Relaxed surfaces of Nb4CN2 (I4/mmm)

Miller indices refer to the conventional cell with roughly a = 4.4 Å, c = 8.7 Å. A slab's termination, or an adsorbate's site, needn't be the most stable one. Unless it was free, the lattice is the bulk crystal's, which may come from another functional.

A (100) slab (5 C, 10 N and 20 Nb atoms), relaxed in PBEsol:
35
Lattice="4.3864 0 0 0 8.6713 0 0 0 23.5529" pbc="T T F"
C 2.193 4.336 7.21
N 0 2.121 7.288
N 0 6.55 7.288
Nb 0 4.336 7.448
Nb 0 0 7.522
Nb 2.193 2.271 7.557
Nb 2.193 6.4 7.557
C 0 0 9.579
Nb 2.193 0 9.589
Nb 0 2.155 9.566
N 2.193 2.168 9.616
Nb 2.193 4.336 9.57
Nb 0 6.516 9.566
N 2.193 6.504 9.616
Nb 0 0 11.776
N 0 2.154 11.776
Nb 2.193 2.235 11.776
Nb 0 4.336 11.776
C 2.193 4.336 11.776
Nb 2.193 6.437 11.776
N 0 6.517 11.776
N 2.193 2.168 13.937
N 2.193 6.504 13.937
C 0 0 13.973
Nb 2.193 0 13.964
Nb 0 2.155 13.987
Nb 2.193 4.336 13.983
Nb 0 6.516 13.987
Nb 0 0 16.031
Nb 2.193 2.271 15.996
Nb 2.193 6.4 15.996
Nb 0 4.336 16.105
N 0 2.121 16.265
C 2.193 4.336 16.343
N 0 6.55 16.265

A (001) slab (4 C, 8 N and 16 Nb atoms), relaxed in PBEsol with the first 14 atoms held:
28
Lattice="4.3864 0 0 0 4.3864 0 0 0 30.0237" pbc="T T F"
Nb 2.193 2.193 11.726
N 2.193 0 11.795
N 0 2.193 11.795
Nb 0 0 11.864
C 0 0 13.962
Nb 2.193 0 13.962
Nb 0 2.193 13.962
Nb 0 0 16.061
N 2.193 0 16.13
N 0 2.193 16.13
Nb 2.193 2.193 16.199
Nb 2.193 0 18.298
Nb 0 2.193 18.298
C 2.193 2.193 18.298
N 2.193 0 7.371
N 0 2.193 7.371
Nb 0 0 7.647
Nb 2.193 2.193 7.595
Nb 2.193 0 9.619
Nb 0 2.193 9.619
C 2.193 2.193 9.624
Nb 2.193 2.193 20.389
Nb 0 0 20.54
N 2.193 0 20.477
N 0 2.193 20.477
Nb 2.193 0 22.506
Nb 0 2.193 22.506
C 0 0 22.841
